Relaxed structures: Pn-3m Cu2O(111) on 4H SiC(0001)B

1 cell of Cu2O(111) on 4 of SiC(0001)B, with [1-10] along [11-20]; the film is strained by +2.5% and +2.5% in the plane and −4.3% along its normal. The learned potential PET-MAD placed the film on the substrate, for up to three pairs of terminations. DFT then relaxed up to 6 Å on each side of the interface, with the rest of the substrate held and the rest of the film rigid, and the same atoms of each slab alone.

The interface (40 C, 36 Cu, 18 O and 40 Si atoms), relaxed in r2SCAN+rVV10:
134
Lattice="6.1479 0 0 3.074 5.3243 0 0 0 60.48" pbc="T T F"
C 7.685 4.431 7.508
Si 4.61 0.685 8.619
Si 2.901 3.646 8.619
Si 6.318 3.648 8.622
C 4.608 2.66 8.977
Si 1.534 0.886 9.196
C 0.013 0.008 9.457
C 3.054 0.009 9.458
C 1.534 2.643 9.459
Si 4.61 2.663 11.145
Si 7.682 2.668 11.332
Si 6.152 5.321 11.332
Si 9.212 5.32 11.332
C 3.091 1.785 11.883
C 6.128 1.784 11.882
C 4.608 4.417 11.883
C 7.682 4.436 11.92
Si 3.074 1.775 13.794
Si 6.148 1.775 13.794
Si 4.611 4.437 13.794
Si 7.685 4.437 13.794
C 0 0 14.425
C 3.074 0 14.425
C 1.537 2.662 14.425
C 4.611 2.662 14.425
Si 0 0 16.311
Si 3.074 0 16.311
Si 1.537 2.662 16.311
Si 4.611 2.662 16.311
C 1.537 0.887 16.934
C 4.611 0.887 16.934
C 3.074 3.549 16.934
C 6.148 3.549 16.934
Si 1.537 0.887 18.826
Si 4.611 0.887 18.826
Si 3.074 3.549 18.826
Si 6.148 3.549 18.826
C 0 0 19.456
C 3.074 0 19.456
C 1.537 2.662 19.456
C 4.611 2.662 19.456
Si 0 0 21.342
Si 3.074 0 21.342
Si 1.537 2.662 21.342
Si 4.611 2.662 21.342
C 3.074 1.775 21.965
C 6.148 1.775 21.965
C 4.611 4.437 21.965
C 7.685 4.437 21.965
Si 3.074 1.775 23.857
Si 6.148 1.775 23.857
Si 4.611 4.437 23.857
Si 7.685 4.437 23.857
C 0 0 24.488
C 3.074 0 24.488
C 1.537 2.662 24.488
C 4.611 2.662 24.488
Si 0 0 26.373
Si 3.074 0 26.373
Si 1.537 2.662 26.373
Si 4.611 2.662 26.373
C 1.537 0.887 27.004
C 4.611 0.887 26.989
C 3.073 3.55 26.989
C 6.15 3.55 26.992
Si 1.534 0.886 28.904
Si 4.612 0.895 28.884
Si 3.081 3.547 28.884
Si 6.143 3.546 28.887
C 4.612 2.663 29.5
C 7.687 2.679 29.522
C 6.163 5.318 29.522
C 9.206 5.315 29.516
Si 0.052 0.03 31.409
Si 2.997 0.038 31.409
Si 1.532 2.577 31.41
Si 4.614 2.664 31.417
C 3.095 1.787 32.004
C 6.132 1.781 31.966
C 4.608 4.42 31.965
Cu 7.709 4.452 32.898
Cu 2.996 1.726 33.884
Cu 6.153 1.837 33.994
Cu 4.666 4.409 33.994
O 6.422 3.709 34.165
O 9.074 5.238 34.264
O 2.794 1.604 35.719
Cu 8.944 5.157 36.084
Cu 4.33 2.49 36.198
Cu 7.393 2.502 36.184
Cu 5.873 5.136 36.181
O 5.851 3.368 36.736
O 8.894 5.123 37.95
Cu 1.211 0.684 38.521
Cu 4.282 0.686 38.524
Cu 2.747 3.348 38.523
Cu 5.82 3.348 38.523
O 2.746 1.574 39.033
O 5.82 3.348 40.356
Cu 2.747 1.574 40.866
Cu 5.821 1.573 40.866
Cu 4.282 4.236 40.867
Cu 7.359 4.234 40.864
O 8.894 5.123 41.376
O 2.746 1.573 42.699
Cu 4.285 2.459 43.207
Cu 7.356 2.461 43.209
Cu 5.821 5.123 43.209
Cu 8.894 5.123 43.209
O 5.82 3.348 43.719
O 8.894 5.123 45.042
Cu 1.211 0.684 45.55
Cu 4.282 0.686 45.552
Cu 2.747 3.348 45.552
Cu 5.82 3.348 45.551
O 2.746 1.574 46.062
O 5.82 3.348 47.385
Cu 2.747 1.574 47.894
Cu 5.821 1.573 47.895
Cu 4.282 4.236 47.895
Cu 7.359 4.234 47.893
O 8.894 5.123 48.404
O 2.731 1.554 49.702
Cu 4.271 2.466 50.139
Cu 7.351 2.521 50.085
Cu 8.884 4.878 50.241
Cu 5.801 5.104 50.212
O 5.796 3.338 50.685
O 2.726 4.632 52.089
Cu 5.975 2.168 52.182
Cu 4.273 0.322 52.433
Cu 1.218 0.233 52.473
Cu 2.649 2.812 52.462
O 2.728 1.083 53.004

The strained slab of Pn-3m Cu2O(111) alone (36 Cu and 18 O atoms), relaxed in r2SCAN+rVV10:
54
Lattice="6.1479 0 0 3.074 5.3243 0 0 0 33.6" pbc="T T F"
O 6.286 3.079 6.974
Cu 6.201 1.356 7.529
Cu 4.804 3.962 7.54
Cu 7.749 3.996 7.516
Cu 3.82 0.902 7.885
O 3.204 4.858 7.886
O 2.759 1.579 9.302
Cu 2.953 5.007 9.735
Cu 7.392 2.456 9.834
Cu 4.271 2.47 9.89
Cu 5.799 5.15 9.911
O 5.846 3.344 10.307
O 8.908 5.129 11.575
Cu 1.23 0.688 12.119
Cu 4.301 0.69 12.121
Cu 2.766 3.352 12.12
Cu 5.839 3.352 12.12
O 2.765 1.577 12.63
O 5.838 3.352 13.953
Cu 2.765 1.577 14.463
Cu 5.84 1.577 14.463
Cu 4.301 4.239 14.464
Cu 7.377 4.237 14.461
O 8.913 5.127 14.973
O 2.765 1.577 16.296
Cu 4.303 2.463 16.804
Cu 7.375 2.464 16.807
Cu 5.84 5.127 16.806
Cu 8.913 5.127 16.806
O 5.839 3.352 17.316
O 8.912 5.127 18.639
Cu 1.23 0.688 19.147
Cu 4.301 0.69 19.15
Cu 2.766 3.352 19.149
Cu 5.839 3.352 19.149
O 2.765 1.577 19.659
O 5.838 3.352 20.982
Cu 2.765 1.577 21.492
Cu 5.84 1.577 21.492
Cu 4.301 4.239 21.492
Cu 7.377 4.237 21.49
O 8.913 5.127 22.002
O 2.75 1.558 23.299
Cu 4.29 2.47 23.736
Cu 7.37 2.525 23.683
Cu 8.902 4.882 23.838
Cu 5.82 5.108 23.809
O 5.815 3.342 24.283
O 2.744 4.636 25.686
Cu 5.993 2.172 25.779
Cu 4.292 0.326 26.03
Cu 1.237 0.237 26.071
Cu 2.667 2.816 26.059
O 2.746 1.087 26.601

The interface (40 C, 36 Cu, 18 O and 40 Si atoms), relaxed in r2SCAN+rVV10:
134
Lattice="6.1479 0 0 3.074 5.3243 0 0 0 60.48" pbc="T T F"
Si 1.573 0.908 7.911
Si 4.57 0.908 7.912
Si 3.072 3.503 7.91
C 3.072 0.026 8.194
C 1.562 2.645 8.2
C 4.585 2.647 8.196
C 9.22 5.322 8.159
Si 4.617 2.666 10.079
Si 7.678 2.666 10.082
Si 6.146 5.317 10.079
Si 6.146 0 10.172
C 3.073 1.774 10.731
C 6.147 1.779 10.713
C 4.613 4.434 10.713
C 7.68 4.435 10.713
Si 3.074 1.775 12.618
Si 6.148 1.775 12.618
Si 4.611 4.437 12.618
Si 7.685 4.437 12.618
C 0 0 13.248
C 3.074 0 13.248
C 1.537 2.662 13.248
C 4.611 2.662 13.248
Si 0 0 15.134
Si 3.074 0 15.134
Si 1.537 2.662 15.134
Si 4.611 2.662 15.134
C 1.537 0.887 15.757
C 4.611 0.887 15.757
C 3.074 3.549 15.757
C 6.148 3.549 15.757
Si 1.537 0.887 17.649
Si 4.611 0.887 17.649
Si 3.074 3.549 17.649
Si 6.148 3.549 17.649
C 0 0 18.28
C 3.074 0 18.28
C 1.537 2.662 18.28
C 4.611 2.662 18.28
Si 0 0 20.165
Si 3.074 0 20.165
Si 1.537 2.662 20.165
Si 4.611 2.662 20.165
C 3.074 1.775 20.789
C 6.148 1.775 20.789
C 4.611 4.437 20.789
C 7.685 4.437 20.789
Si 3.074 1.775 22.681
Si 6.148 1.775 22.681
Si 4.611 4.437 22.681
Si 7.685 4.437 22.681
C 0 0 23.311
C 3.074 0 23.311
C 1.537 2.662 23.311
C 4.611 2.662 23.311
Si 0 0 25.197
Si 3.074 0 25.197
Si 1.537 2.662 25.197
Si 4.611 2.662 25.197
C 1.537 0.887 25.82
C 4.611 0.887 25.82
C 3.074 3.549 25.82
C 6.148 3.549 25.82
Si 1.537 0.897 27.74
Si 4.611 0.892 27.694
Si 3.051 3.558 27.714
Si 6.17 3.558 27.714
C 3.091 0.006 28.331
C 6.131 0.006 28.33
C 4.611 2.681 28.258
C 7.684 2.666 28.449
Si 4.611 2.779 30.083
Si 3.08 5.323 30.22
Si 6.142 5.323 30.22
Si 1.537 2.659 30.457
C 4.611 4.477 30.759
C 3.186 1.77 30.856
C 6.037 1.77 30.856
C 7.685 4.496 30.961
Si 4.611 1.4 32.044
Cu 4.611 4.696 32.65
Cu 7.685 4.542 32.99
O 4.611 2.383 33.393
Cu 3.032 1.518 33.997
Cu 6.191 1.519 33.997
O 1.538 0.459 34.17
O 7.686 4.282 34.965
Cu 3.035 3.442 35.76
Cu 6.188 3.442 35.759
Cu 4.612 0.654 35.883
Cu 1.536 0.514 35.972
O 4.612 2.538 36.322
O 1.537 0.756 37.766
Cu 1.538 2.529 38.156
Cu 4.611 2.529 38.155
Cu 3.073 5.191 38.156
Cu 6.15 5.193 38.154
O 7.685 4.303 38.665
O 4.611 2.529 39.988
Cu 3.073 1.642 40.499
Cu 6.15 1.643 40.496
Cu 4.612 4.304 40.498
Cu 7.685 4.303 40.498
O 1.537 0.754 41.008
O 7.685 4.304 42.331
Cu 1.538 0.754 42.841
Cu 4.612 0.754 42.841
Cu 3.076 3.418 42.839
Cu 6.147 3.416 42.842
O 4.611 2.529 43.351
O 1.537 0.754 44.674
Cu 1.538 2.529 45.184
Cu 4.611 2.529 45.184
Cu 3.073 5.191 45.185
Cu 6.15 5.193 45.182
O 7.685 4.303 45.694
O 4.611 2.529 47.017
Cu 3.073 1.642 47.528
Cu 6.15 1.643 47.525
Cu 4.612 4.304 47.527
Cu 7.685 4.303 47.527
O 1.537 0.754 48.037
O 7.67 4.323 49.334
Cu 6.142 3.356 49.718
Cu 4.592 0.773 49.844
Cu 3.062 3.411 49.771
Cu 1.527 0.999 49.873
O 4.587 2.539 50.318
O 1.517 1.245 51.721
Cu 4.766 3.709 51.814
Cu 6.138 0.231 52.066
Cu 3.084 0.319 52.106
Cu 7.588 3.065 52.094
O 7.667 4.794 52.636

The interface (40 C, 36 Cu, 18 O and 40 Si atoms), relaxed in r2SCAN+rVV10:
134
Lattice="6.1479 0 0 3.074 5.3243 0 0 0 60.48" pbc="T T F"
Si 4.613 2.718 7.931
Si 3.12 5.3 7.932
Si 6.101 5.298 7.934
C 1.537 0.869 8.184
C 4.61 0.888 8.154
C 3.093 3.561 8.185
C 6.135 3.558 8.182
Si 1.537 0.919 10.046
Si 3.049 3.534 10.046
Si 6.177 3.534 10.045
Si 4.612 0.889 10.158
C 1.538 2.662 10.712
C 4.612 2.668 10.693
C 3.079 5.322 10.693
C 6.144 5.322 10.693
Si 0 0 12.593
Si 3.074 0 12.593
Si 1.537 2.662 12.593
Si 4.611 2.662 12.593
C 3.074 1.775 13.217
C 6.148 1.775 13.217
C 4.611 4.437 13.217
C 7.685 4.437 13.217
Si 3.074 1.775 15.109
Si 6.148 1.775 15.109
Si 4.611 4.437 15.109
Si 7.685 4.437 15.109
C 0 0 15.739
C 3.074 0 15.739
C 1.537 2.662 15.739
C 4.611 2.662 15.739
Si 0 0 17.625
Si 3.074 0 17.625
Si 1.537 2.662 17.625
Si 4.611 2.662 17.625
C 1.537 0.887 18.248
C 4.611 0.887 18.248
C 3.074 3.549 18.248
C 6.148 3.549 18.248
Si 1.537 0.887 20.14
Si 4.611 0.887 20.14
Si 3.074 3.549 20.14
Si 6.148 3.549 20.14
C 0 0 20.771
C 3.074 0 20.771
C 1.537 2.662 20.771
C 4.611 2.662 20.771
Si 0 0 22.656
Si 3.074 0 22.656
Si 1.537 2.662 22.656
Si 4.611 2.662 22.656
C 3.074 1.775 23.279
C 6.148 1.775 23.279
C 4.611 4.437 23.279
C 7.685 4.437 23.279
Si 3.074 1.775 25.171
Si 6.148 1.775 25.171
Si 4.611 4.437 25.171
Si 7.685 4.437 25.171
C 0 0 25.802
C 3.074 0 25.802
C 1.537 2.662 25.802
C 4.611 2.662 25.802
Si 3.075 0.027 27.667
Si 1.549 2.669 27.699
Si 4.601 2.668 27.699
Si 3.074 5.316 27.703
C 6.149 3.572 28.226
C 1.526 0.892 28.295
C 4.623 0.892 28.296
C 3.075 3.55 28.416
Si 6.149 3.668 30.056
Si 1.548 0.885 30.19
Si 4.601 0.885 30.191
Si 3.075 3.546 30.429
C 3.075 0.038 30.744
C 4.723 2.657 30.831
C 7.575 2.656 30.831
C 6.149 0.06 30.931
Si 6.149 2.282 32.018
Cu 3.075 0.255 32.634
Cu 6.152 0.103 32.964
O 6.151 3.267 33.365
Cu 1.581 2.401 33.972
Cu 4.576 2.4 33.975
O 3.078 1.346 34.149
O 3.082 5.158 34.939
Cu 4.579 4.319 35.737
Cu 7.732 4.318 35.737
Cu 6.156 1.529 35.859
Cu 3.079 1.393 35.951
O 6.156 3.413 36.299
O 3.083 1.628 37.745
Cu 1.545 0.738 38.133
Cu 4.622 0.74 38.131
Cu 3.084 3.4 38.133
Cu 6.157 3.4 38.133
O 3.083 5.175 38.643
O 6.157 3.4 39.966
Cu 1.548 2.515 40.474
Cu 4.619 2.513 40.476
Cu 3.083 5.175 40.475
Cu 6.158 5.175 40.476
O 3.083 1.625 40.986
O 3.083 5.175 42.308
Cu 3.083 1.625 42.818
Cu 6.158 1.625 42.819
Cu 4.622 4.29 42.817
Cu 7.693 4.288 42.819
O 6.157 3.4 43.328
O 3.083 1.625 44.651
Cu 1.545 0.738 45.162
Cu 4.622 0.74 45.16
Cu 3.084 3.4 45.161
Cu 6.157 3.4 45.161
O 3.083 5.175 45.671
O 6.157 3.4 46.994
Cu 1.548 2.515 47.503
Cu 4.619 2.513 47.505
Cu 3.083 5.175 47.504
Cu 6.158 5.175 47.504
O 3.083 1.625 48.014
O 3.068 5.194 49.311
Cu 7.688 4.227 49.695
Cu 4.608 4.282 49.748
Cu 6.138 1.644 49.822
Cu 3.072 1.87 49.85
O 6.133 3.41 50.295
O 3.062 2.116 51.699
Cu 6.311 4.58 51.791
Cu 1.536 1.102 52.043
Cu 4.629 1.191 52.083
Cu 2.985 3.937 52.072
O 6.138 0.341 52.614
